Relaxed structures from a DFT study of P at the coincidence interface of Ru(0001) with N-terminated TiN(111)

They can include metastable forms and reference structures, such as a clean host or a free molecule. Learned potentials proposed many of the starting structures, and made any amorphous part.

A periodic cell (N52PRu95Ti39), relaxed in r2SCAN with the first 42 atoms held:
187
Lattice="10.8172 0 0 -5.4086 9.368 0 0 0 21.232" pbc="T T T"
Ti 9.142 0.447 17.533
Ti 2.053 4.12 17.533
Ti -0.006 6.266 17.526
Ti 2.904 6.96 17.526
Ti -2.039 8.423 17.533
Ti 0.849 9.133 17.526
Ti 4.146 1.973 17.613
Ti 7.047 2.635 17.568
Ti -0.863 3.334 17.613
Ti 4.995 4.84 17.568
Ti -2.886 5.515 17.568
Ti 5.872 7.684 17.613
Ti 1.249 1.207 17.658
N 6.658 4.33 18.434
N 5.812 1.442 18.498
N 8.687 2.13 18.496
N 3.737 3.673 18.496
N -1.236 5.042 18.498
N 4.58 6.506 18.498
N -3.269 7.188 18.496
N 1.652 5.78 18.646
N -0.401 7.94 18.646
N 2.496 8.638 18.646
N 2.963 0.699 18.653
N 0.832 2.946 18.653
N 5.36 9.345 18.653
Ru 1.287 4.35 20.306
Ru -1.457 8.971 20.306
Ru 3.917 9.037 20.306
Ru 2.669 1.918 20.371
Ru 5.381 1.933 20.412
Ru 8.085 2.048 20.424
Ru -0.076 2.082 20.371
Ru 3.967 4.235 20.424
Ru 6.658 4.33 20.426
Ru -1.445 4.423 20.412
Ru 2.571 6.641 20.393
Ru 5.22 6.634 20.412
Ru -2.897 6.708 20.424
Ru -0.116 6.714 20.393
Ru -4.254 8.991 20.371
Ru 1.291 9.004 20.393
Ru -0.108 0.443 1.206
Ru 2.593 0.424 1.208
Ru 5.291 0.419 1.22
Ru 8.013 0.436 1.215
Ru -1.441 2.783 1.238
Ru 1.257 2.773 1.209
Ru 3.948 2.757 1.238
Ru 6.659 2.78 1.247
Ru -2.815 5.118 1.244
Ru -0.088 5.113 1.222
Ru 2.599 5.111 1.211
Ru 5.305 5.11 1.247
Ru -4.175 7.469 1.236
Ru -1.462 7.461 1.208
Ru 1.246 7.457 1.209
Ru 3.947 7.473 1.22
Ru 8.008 2.005 3.349
Ru 1.252 4.342 3.347
Ru -2.815 6.68 3.349
Ru -0.109 6.681 3.34
Ru 2.596 6.679 3.342
Ru -1.462 9.017 3.34
Ru 1.246 9.025 3.337
Ru 3.949 9.03 3.339
Ru -0.101 2.002 3.352
Ru 2.599 1.993 3.357
Ru 5.306 1.991 3.352
Ru 3.952 4.336 3.35
Ru 6.655 4.348 3.355
Ru -1.456 4.355 3.352
Ru 5.297 6.675 3.35
Ru -4.165 9.022 3.351
Ru -0.091 0.449 5.48
Ru 7.999 0.438 5.495
Ru 2.6 0.452 5.495
Ru 5.297 0.452 5.508
Ru -1.446 2.789 5.474
Ru 1.229 2.784 5.5
Ru 3.938 2.791 5.495
Ru 6.616 2.804 5.472
Ru -2.807 5.122 5.503
Ru -0.112 5.128 5.522
Ru 2.59 5.137 5.513
Ru 5.306 5.139 5.502
Ru -4.156 7.469 5.497
Ru -1.454 7.47 5.511
Ru 1.249 7.461 5.502
Ru 3.946 7.451 5.486
Ru 7.964 2.071 7.545
Ru -0.122 1.997 7.615
Ru 2.582 2.02 7.61
Ru 5.282 2.027 7.638
Ru 1.241 4.351 7.622
Ru 3.961 4.371 7.625
Ru -2.801 6.664 7.637
Ru 5.302 6.699 7.647
Ru -4.146 9.034 7.603
Ru -1.457 9.042 7.611
Ru 1.222 9.018 7.625
Ru 3.988 9.01 7.564
Ru -1.47 4.332 7.665
Ru 6.651 4.366 7.658
Ru -0.085 6.703 7.66
Ru 2.592 6.719 7.668
P 8.094 0.508 9.262
Ru -0.048 0.382 9.663
Ru 2.64 0.503 9.656
Ru 5.315 0.521 9.716
Ru 9.232 2.592 9.709
Ru 1.163 2.787 9.665
Ru 3.864 2.899 9.684
Ru -0.125 5.12 9.711
Ru 2.543 5.171 9.681
Ru -4.045 7.48 9.691
Ru -1.408 7.517 9.68
Ru 3.988 7.469 9.737
Ru 6.523 2.848 9.751
Ru -2.746 5.069 9.798
Ru 5.303 5.222 9.754
Ru 1.235 7.476 9.842
N 6.658 4.331 11.358
N 5.878 1.403 11.502
N -1.238 5.086 11.481
N 1.66 5.783 11.482
N 4.534 6.466 11.487
N -0.373 7.919 11.467
N 10.779 0.011 11.628
N 2.917 0.682 11.638
N 8.76 2.179 11.639
N 0.86 2.905 11.637
N 3.737 3.564 11.596
N -3.351 7.239 11.584
N 2.487 8.573 11.553
Ti 4.601 0.219 12.545
Ti -0.405 1.704 12.506
Ti 2.511 2.368 12.512
Ti 5.44 3.071 12.475
Ti 8.358 3.882 12.498
Ti 3.308 5.25 12.543
Ti 6.2 6.01 12.491
Ti -1.675 6.769 12.534
Ti -3.785 8.894 12.514
Ti 7.529 0.918 12.565
Ti 0.426 4.592 12.55
Ti 1.256 7.436 12.612
Ti 4.12 8.154 12.558
N 7.068 2.647 13.822
N 5.003 4.804 13.816
N -2.913 5.521 13.814
N -0.005 6.239 13.844
N 0.833 9.127 13.841
N 9.159 0.469 13.866
N 1.249 1.201 13.899
N 4.172 1.924 13.85
N -0.838 3.37 13.858
N 2.073 4.084 13.862
N 2.919 6.947 13.854
N 5.826 7.675 13.853
N -2.072 8.413 13.857
Ti 5.822 1.42 15.045
Ti 8.732 2.16 15.046
Ti 3.749 3.609 15.04
Ti 6.657 4.322 15.002
Ti -1.23 5.055 15.046
Ti 4.569 6.498 15.049
Ti -3.317 7.202 15.041
Ti -0.397 7.911 15.048
Ti 2.919 0.718 15.075
Ti 0.83 2.887 15.078
Ti 1.669 5.781 15.055
Ti 2.476 8.637 15.06
Ti 5.407 9.363 15.077
N 7.496 0.961 16.244
N 5.407 3.122 16.214
N 8.325 3.844 16.215
N 3.326 5.281 16.242
N 6.243 6.012 16.213
N -1.664 6.734 16.244
N 4.579 0.242 16.258
N -0.402 1.684 16.289
N 2.492 2.393 16.286
N 0.416 4.567 16.259
N 1.249 7.448 16.272
N 4.162 8.167 16.262
N -3.747 8.902 16.288

A periodic cell (N52PRu95Ti39), relaxed in r2SCAN with the first 42 atoms held:
187
Lattice="10.8172 0 0 -5.4086 9.368 0 0 0 21.232" pbc="T T T"
Ti 9.142 0.447 17.533
Ti 2.053 4.12 17.533
Ti -0.006 6.266 17.526
Ti 2.904 6.96 17.526
Ti -2.039 8.423 17.533
Ti 0.849 9.133 17.526
Ti 4.146 1.973 17.613
Ti 7.047 2.635 17.568
Ti -0.863 3.334 17.613
Ti 4.995 4.84 17.568
Ti -2.886 5.515 17.568
Ti 5.872 7.684 17.613
Ti 1.249 1.207 17.658
N 6.658 4.33 18.434
N 5.812 1.442 18.498
N 8.687 2.13 18.496
N 3.737 3.673 18.496
N -1.236 5.042 18.498
N 4.58 6.506 18.498
N -3.269 7.188 18.496
N 1.652 5.78 18.646
N -0.401 7.94 18.646
N 2.496 8.638 18.646
N 2.963 0.699 18.653
N 0.832 2.946 18.653
N 5.36 9.345 18.653
Ru 1.287 4.35 20.306
Ru -1.457 8.971 20.306
Ru 3.917 9.037 20.306
Ru 2.669 1.918 20.371
Ru 5.381 1.933 20.412
Ru 8.085 2.048 20.424
Ru -0.076 2.082 20.371
Ru 3.967 4.235 20.424
Ru 6.658 4.33 20.426
Ru -1.445 4.423 20.412
Ru 2.571 6.641 20.393
Ru 5.22 6.634 20.412
Ru -2.897 6.708 20.424
Ru -0.116 6.714 20.393
Ru -4.254 8.991 20.371
Ru 1.291 9.004 20.393
Ru -0.101 0.444 1.209
Ru 2.598 0.425 1.208
Ru 5.298 0.421 1.219
Ru 8.019 0.436 1.209
Ru -1.436 2.783 1.24
Ru 1.263 2.775 1.208
Ru 3.955 2.759 1.238
Ru -0.082 5.115 1.22
Ru 2.603 5.114 1.209
Ru 5.314 5.112 1.25
Ru -4.169 7.469 1.241
Ru -1.456 7.46 1.21
Ru 1.253 7.457 1.208
Ru 3.952 7.476 1.218
Ru 6.667 2.782 1.25
Ru -2.811 5.118 1.251
Ru 5.319 1.995 3.346
Ru 8.027 2.006 3.348
Ru 1.263 4.348 3.341
Ru 3.964 4.338 3.345
Ru -0.095 6.688 3.348
Ru 2.613 6.686 3.346
Ru -1.45 9.02 3.338
Ru 1.263 9.027 3.334
Ru 3.963 9.028 3.337
Ru -0.088 2.005 3.355
Ru 2.611 1.994 3.352
Ru 6.668 4.346 3.38
Ru -1.442 4.351 3.351
Ru -2.805 6.685 3.354
Ru 5.31 6.687 3.352
Ru -4.155 9.024 3.356
Ru -0.08 0.444 5.498
Ru 5.321 0.441 5.493
Ru 8.028 0.437 5.492
Ru 2.621 0.455 5.495
Ru -1.427 2.798 5.487
Ru 1.259 2.795 5.49
Ru 3.947 2.803 5.479
Ru 6.669 2.795 5.499
Ru -2.783 5.126 5.514
Ru -0.089 5.136 5.521
Ru 2.612 5.143 5.505
Ru 5.314 5.144 5.493
Ru -4.136 7.48 5.516
Ru -1.439 7.477 5.511
Ru 1.266 7.482 5.511
Ru 3.984 7.478 5.529
P 6.661 4.438 7.445
Ru -0.087 2.024 7.61
Ru 2.619 2.033 7.605
Ru 5.276 2.021 7.567
Ru 8.067 2.017 7.581
Ru 1.275 4.371 7.627
Ru 3.977 4.372 7.629
Ru 2.627 6.725 7.646
Ru -4.12 9.049 7.618
Ru -1.423 9.059 7.608
Ru 3.979 9.062 7.624
Ru -1.424 4.364 7.674
Ru -2.782 6.678 7.664
Ru -0.068 6.715 7.652
Ru 5.358 6.677 7.69
Ru 1.276 9.066 7.655
Ru 6.631 3.171 9.398
Ru -0.041 0.425 9.664
Ru 8.045 0.445 9.705
Ru 2.679 0.53 9.664
Ru 5.377 0.63 9.687
Ru -1.503 2.717 9.685
Ru 1.212 2.807 9.661
Ru 3.933 2.904 9.689
Ru -0.054 5.139 9.718
Ru 2.58 5.206 9.678
Ru -4.015 7.516 9.699
Ru 1.297 7.528 9.722
Ru 3.992 7.523 9.697
Ru -1.329 7.58 9.695
Ru -2.622 5.18 10.009
Ru 5.265 5.301 9.975
N 6.661 4.334 11.304
N 5.833 1.365 11.533
N 8.72 2.132 11.543
N -1.232 5.056 11.483
N 1.645 5.762 11.478
N 4.543 6.5 11.489
N -0.407 7.891 11.511
N 2.477 8.611 11.455
N 10.769 0.01 11.628
N 2.892 0.682 11.645
N 0.853 2.906 11.63
N 3.728 3.547 11.591
N -3.387 7.235 11.597
Ti 5.442 3.054 12.419
Ti 4.572 0.196 12.527
Ti -0.419 1.707 12.486
Ti 2.496 2.368 12.523
Ti 8.326 3.825 12.539
Ti 3.3 5.245 12.526
Ti -1.698 6.746 12.52
Ti -3.8 8.895 12.524
Ti 7.505 0.928 12.552
Ti 0.419 4.585 12.573
Ti 6.207 6.022 12.569
Ti 1.239 7.434 12.581
Ti 4.121 8.15 12.568
N 7.057 2.644 13.808
N -0.856 3.353 13.841
N 4.993 4.798 13.814
N -2.925 5.514 13.813
N -0.017 6.239 13.835
N 2.907 6.951 13.831
N 0.823 9.116 13.835
N 9.144 0.468 13.854
N 1.237 1.197 13.899
N 4.163 1.92 13.851
N 2.066 4.083 13.856
N 5.816 7.675 13.859
N -2.086 8.403 13.87
Ti 5.817 1.422 15.032
Ti 8.733 2.149 15.041
Ti 3.747 3.615 15.032
Ti 6.643 4.317 15.01
Ti -1.247 5.049 15.041
Ti 1.669 5.785 15.046
Ti 4.55 6.505 15.05
Ti -3.325 7.195 15.048
Ti -0.4 7.902 15.042
Ti 2.914 0.718 15.078
Ti 0.814 2.884 15.073
Ti 2.466 8.632 15.056
Ti 5.399 9.358 15.074
N 7.489 0.957 16.241
N 5.399 3.116 16.214
N 8.319 3.84 16.213
N 3.319 5.28 16.243
N 6.235 6.006 16.216
N -1.667 6.732 16.244
N 4.574 0.242 16.253
N -0.408 1.681 16.288
N 2.485 2.392 16.281
N 0.411 4.565 16.256
N 1.244 7.447 16.269
N 4.155 8.167 16.263
N -3.752 8.902 16.288

A periodic cell (N52PRu96Ti39), relaxed in r2SCAN with the first 42 atoms held:
188
Lattice="10.8172 0 0 -5.4086 9.368 0 0 0 21.232" pbc="T T T"
Ti 9.142 0.447 17.533
Ti 2.053 4.12 17.533
Ti -0.006 6.266 17.526
Ti 2.904 6.96 17.526
Ti -2.039 8.423 17.533
Ti 0.849 9.133 17.526
Ti 4.146 1.973 17.613
Ti 7.047 2.635 17.568
Ti -0.863 3.334 17.613
Ti 4.995 4.84 17.568
Ti -2.886 5.515 17.568
Ti 5.872 7.684 17.613
Ti 1.249 1.207 17.658
N 6.658 4.33 18.434
N 5.812 1.442 18.498
N 8.687 2.13 18.496
N 3.737 3.673 18.496
N -1.236 5.042 18.498
N 4.58 6.506 18.498
N -3.269 7.188 18.496
N 1.652 5.78 18.646
N -0.401 7.94 18.646
N 2.496 8.638 18.646
N 2.963 0.699 18.653
N 0.832 2.946 18.653
N 5.36 9.345 18.653
Ru 1.287 4.35 20.306
Ru -1.457 8.971 20.306
Ru 3.917 9.037 20.306
Ru 2.669 1.918 20.371
Ru 5.381 1.933 20.412
Ru 8.085 2.048 20.424
Ru -0.076 2.082 20.371
Ru 3.967 4.235 20.424
Ru 6.658 4.33 20.426
Ru -1.445 4.423 20.412
Ru 2.571 6.641 20.393
Ru 5.22 6.634 20.412
Ru -2.897 6.708 20.424
Ru -0.116 6.714 20.393
Ru -4.254 8.991 20.371
Ru 1.291 9.004 20.393
Ru -0.11 0.44 1.201
Ru 2.588 0.423 1.2
Ru 5.289 0.419 1.213
Ru 8.008 0.434 1.203
Ru -1.443 2.781 1.231
Ru 1.256 2.772 1.193
Ru 3.946 2.755 1.225
Ru 6.656 2.779 1.24
Ru -2.82 5.115 1.242
Ru -0.09 5.113 1.21
Ru 2.597 5.113 1.203
Ru 5.3 5.111 1.239
Ru -4.177 7.47 1.231
Ru -1.467 7.463 1.204
Ru 1.245 7.461 1.201
Ru 3.943 7.477 1.213
Ru -0.1 1.996 3.332
Ru 2.594 1.995 3.336
Ru 5.297 1.988 3.335
Ru 8 1.999 3.328
Ru -1.462 4.347 3.339
Ru 1.257 4.336 3.32
Ru 3.937 4.332 3.334
Ru 6.646 4.336 3.349
Ru -2.823 6.681 3.333
Ru -0.117 6.697 3.318
Ru 2.594 6.684 3.321
Ru 5.289 6.691 3.338
Ru -4.177 9.021 3.342
Ru -1.468 9.017 3.325
Ru 1.242 9.028 3.329
Ru 3.938 9.03 3.327
Ru -1.468 2.737 5.443
Ru -0.073 5.166 5.419
Ru 5.251 5.166 5.426
Ru -0.116 0.433 5.479
Ru 5.28 0.443 5.498
Ru 2.585 0.454 5.468
Ru 7.988 0.452 5.493
Ru 1.232 2.786 5.469
Ru 3.924 2.793 5.473
Ru 6.627 2.756 5.463
Ru -2.827 5.124 5.461
Ru 2.581 5.136 5.485
Ru -4.175 7.463 5.485
Ru -1.467 7.467 5.488
Ru 1.23 7.482 5.495
Ru 3.938 7.483 5.505
Ru -1.322 4.299 7.45
Ru 6.481 4.312 7.501
Ru -0.116 1.987 7.584
Ru 2.572 2.023 7.592
Ru 5.266 2.009 7.625
Ru 7.966 2.014 7.616
Ru 1.234 4.358 7.595
Ru 3.931 4.387 7.618
Ru -2.825 6.662 7.596
Ru -0.124 6.694 7.623
Ru 2.576 6.71 7.633
Ru 5.288 6.694 7.645
Ru -4.167 9.04 7.576
Ru -1.494 9.033 7.585
Ru 1.219 9.043 7.632
Ru 3.926 9.049 7.612
P 8.013 4.351 9.008
Ru -0.083 0.397 9.642
Ru 2.61 0.499 9.645
Ru -4.119 7.577 9.638
Ru 7.964 0.386 9.677
Ru 5.256 0.493 9.672
Ru 1.164 2.797 9.654
Ru 3.858 2.91 9.668
Ru -0.147 5.128 9.679
Ru 2.488 5.187 9.675
Ru 1.208 7.489 9.695
Ru 3.955 7.492 9.707
Ru -1.376 7.559 9.655
Ru -1.493 2.657 9.783
Ru 5.236 5.243 9.786
Ru 6.495 2.742 9.866
Ru -2.85 5.592 10.779
N 2.514 8.616 11.447
N 5.863 1.412 11.479
N 6.572 4.245 11.482
N 1.697 5.78 11.516
N 4.576 6.471 11.485
N -0.382 7.921 11.49
N 10.792 0.02 11.632
N 2.918 0.672 11.63
N 8.778 2.153 11.619
N 0.873 2.894 11.641
N 3.753 3.542 11.606
N -1.116 5.041 11.572
N -3.399 7.284 11.615
Ti 4.607 0.232 12.545
Ti -0.371 1.696 12.541
Ti 2.522 2.361 12.508
Ti 3.326 5.237 12.522
Ti 7.539 0.93 12.559
Ti 5.446 3.081 12.557
Ti 8.369 3.825 12.614
Ti 0.452 4.596 12.564
Ti 6.177 6.006 12.586
Ti -1.595 6.797 12.61
Ti 1.281 7.452 12.583
Ti 4.146 8.155 12.562
Ti -3.777 8.889 12.556
N 2.926 6.961 13.835
N 0.846 9.13 13.832
N 9.165 0.465 13.867
N 1.258 1.194 13.906
N 4.171 1.917 13.871
N 7.084 2.629 13.853
N -0.819 3.356 13.89
N 2.089 4.081 13.876
N 4.989 4.794 13.86
N -2.905 5.524 13.883
N 0.024 6.258 13.86
N 5.818 7.678 13.88
N -2.056 8.421 13.882
Ti 5.833 1.411 15.05
Ti 6.663 4.325 15.048
Ti 2.921 0.72 15.089
Ti 8.739 2.144 15.062
Ti 0.836 2.889 15.088
Ti 3.748 3.6 15.059
Ti -1.225 5.053 15.068
Ti 1.686 5.795 15.053
Ti 4.553 6.506 15.058
Ti -3.316 7.202 15.069
Ti -0.382 7.928 15.056
Ti 2.483 8.642 15.054
Ti 5.404 9.362 15.092
N 5.41 3.119 16.228
N 8.334 3.843 16.231
N 3.324 5.282 16.248
N 6.245 6.01 16.23
N 4.584 0.244 16.266
N 7.5 0.956 16.252
N -0.397 1.682 16.297
N 2.493 2.393 16.295
N 0.425 4.57 16.265
N -1.656 6.738 16.253
N 1.254 7.449 16.271
N 4.162 8.167 16.267
N -3.748 8.901 16.299

A slab (N52PRu96Ti39), relaxed in r2SCAN with the first 42 atoms held:
188
Lattice="10.8172 0 0 -5.4086 9.368 0 0 0 32.32" pbc="T T F"
Ti 9.144 0.447 12.426
Ti 2.055 4.119 12.426
Ti -0.004 6.265 12.419
Ti 2.906 6.959 12.419
Ti -2.037 8.423 12.426
Ti 0.85 9.132 12.419
Ti 4.148 1.972 12.506
Ti 7.049 2.635 12.461
Ti -0.861 3.333 12.506
Ti 4.997 4.84 12.461
Ti -2.885 5.514 12.461
Ti 5.874 7.683 12.506
Ti 1.251 1.207 12.551
N 6.66 4.33 13.327
N 5.814 1.442 13.391
N 8.689 2.129 13.389
N 3.739 3.672 13.389
N -1.234 5.041 13.391
N 4.582 6.506 13.391
N -3.267 7.187 13.389
N 2.965 0.698 13.546
N 0.834 2.946 13.546
N 1.654 5.78 13.539
N -0.399 7.939 13.539
N 2.498 8.637 13.539
N 5.362 9.345 13.546
Ru 1.289 4.349 15.199
Ru -1.455 8.971 15.199
Ru 3.919 9.037 15.199
Ru 2.671 1.917 15.264
Ru 5.382 1.933 15.306
Ru 8.087 2.047 15.318
Ru -0.074 2.081 15.264
Ru 3.969 4.234 15.318
Ru 6.66 4.33 15.319
Ru -1.444 4.422 15.306
Ru 2.573 6.64 15.287
Ru 5.222 6.634 15.306
Ru -2.895 6.707 15.318
Ru -0.114 6.713 15.287
Ru -4.252 8.99 15.264
Ru 1.293 9.004 15.287
P 1.251 1.207 5.568
N 0.152 0.147 6.413
N 2.718 0.785 6.414
N 0.883 2.688 6.413
N 5.785 1.436 6.481
N 8.746 2.152 6.55
N 3.73 3.611 6.55
N 6.659 4.33 6.487
N -1.215 5.02 6.481
N 1.656 5.748 6.475
N 4.59 6.533 6.481
N -3.316 7.225 6.55
N -0.428 7.953 6.475
N 2.524 8.656 6.475
Ti 4.539 0.247 7.221
Ti 0.438 4.536 7.221
Ti 1.25 7.452 7.239
Ti 4.183 8.207 7.221
Ti 7.448 0.955 7.266
Ti 5.423 3.136 7.276
Ti 8.311 3.856 7.275
Ti 3.342 5.334 7.266
Ti 6.243 5.997 7.275
Ti -1.63 6.7 7.266
Ti -0.536 1.72 7.507
Ti 2.588 2.498 7.508
Ti -3.709 8.771 7.508
N 0.003 6.244 8.726
N 2.922 6.975 8.727
N 0.828 9.138 8.727
N 9.171 0.476 8.759
N 4.145 1.916 8.761
N 7.06 2.65 8.77
N -0.81 3.359 8.761
N 2.066 4.082 8.759
N 5.005 4.822 8.77
N -2.904 5.516 8.77
N 5.827 7.714 8.762
N -2.076 8.432 8.759
N 1.251 1.207 8.876
Ti 5.783 1.44 9.912
Ti 6.659 4.33 9.897
Ti -1.217 5.016 9.912
Ti 1.689 5.778 9.892
Ti 4.594 6.534 9.912
Ti -0.418 7.91 9.892
Ti 2.482 8.669 9.893
Ti 0.02 0.013 10.004
Ti 2.9 0.739 10.004
Ti 8.713 2.154 9.963
Ti 0.832 2.869 10.004
Ti 3.748 3.639 9.963
Ti -3.301 7.196 9.963
N 4.588 0.235 11.14
N 7.484 0.954 11.126
N 5.411 3.125 11.111
N 8.327 3.851 11.111
N 0.424 4.583 11.14
N 3.323 5.303 11.126
N 6.24 6.013 11.111
N -1.646 6.732 11.126
N 1.251 7.452 11.123
N 4.149 8.171 11.14
N -0.415 1.692 11.194
N 2.503 2.408 11.194
N -3.744 8.89 11.195
Ru -0.105 0.438 17.336
Ru 2.594 0.418 17.336
Ru 5.295 0.414 17.346
Ru 8.016 0.43 17.336
Ru 1.261 2.765 17.336
Ru -0.085 5.107 17.347
Ru 2.602 5.104 17.336
Ru -1.46 7.456 17.336
Ru 1.25 7.452 17.333
Ru 3.948 7.469 17.347
Ru -1.437 2.775 17.364
Ru 3.951 2.75 17.364
Ru 6.664 2.775 17.374
Ru -2.815 5.112 17.374
Ru 5.309 5.103 17.374
Ru -4.173 7.464 17.364
Ru -0.097 1.991 19.491
Ru 2.603 1.98 19.491
Ru 5.313 1.983 19.484
Ru 8.015 1.993 19.484
Ru -1.454 4.336 19.484
Ru 1.256 4.326 19.472
Ru 3.958 4.322 19.485
Ru 6.659 4.329 19.495
Ru -2.814 6.671 19.485
Ru -0.105 6.671 19.466
Ru 2.603 6.668 19.466
Ru 5.3 6.667 19.484
Ru -4.165 9.015 19.491
Ru -1.459 9.009 19.472
Ru 1.252 9.015 19.466
Ru 3.954 9.02 19.471
Ru -0.105 0.426 21.64
Ru 2.602 0.426 21.64
Ru 5.306 0.423 21.637
Ru 8.01 0.423 21.632
Ru -1.454 2.769 21.634
Ru 1.249 2.77 21.64
Ru 3.952 2.767 21.634
Ru 6.658 2.767 21.639
Ru -2.806 5.112 21.639
Ru -0.101 5.113 21.637
Ru 2.598 5.112 21.632
Ru 5.303 5.111 21.638
Ru -4.161 7.454 21.635
Ru -1.453 7.455 21.633
Ru 1.249 7.453 21.626
Ru 3.95 7.454 21.636
Ru -0.104 1.987 23.771
Ru 2.599 1.987 23.771
Ru 5.303 1.987 23.768
Ru 8.009 1.987 23.768
Ru -1.456 4.329 23.768
Ru 1.247 4.33 23.766
Ru 3.951 4.329 23.768
Ru 6.656 4.33 23.77
Ru -2.809 6.673 23.768
Ru -0.104 6.673 23.767
Ru 2.599 6.671 23.767
Ru 5.304 6.672 23.769
Ru -4.161 9.014 23.771
Ru -1.457 9.014 23.766
Ru 1.248 9.013 23.767
Ru 3.952 9.014 23.766
Ru -0.102 0.426 25.817
Ru 2.6 0.428 25.816
Ru 5.308 0.425 25.814
Ru 8.009 0.425 25.814
Ru -1.455 2.769 25.813
Ru 1.248 2.768 25.816
Ru 3.953 2.767 25.813
Ru 6.658 2.767 25.812
Ru -2.807 5.112 25.812
Ru -0.103 5.114 25.814
Ru 2.6 5.112 25.814
Ru 5.304 5.111 25.812
Ru -4.161 7.453 25.813
Ru -1.454 7.454 25.814
Ru 1.249 7.452 25.811
Ru 3.95 7.452 25.814
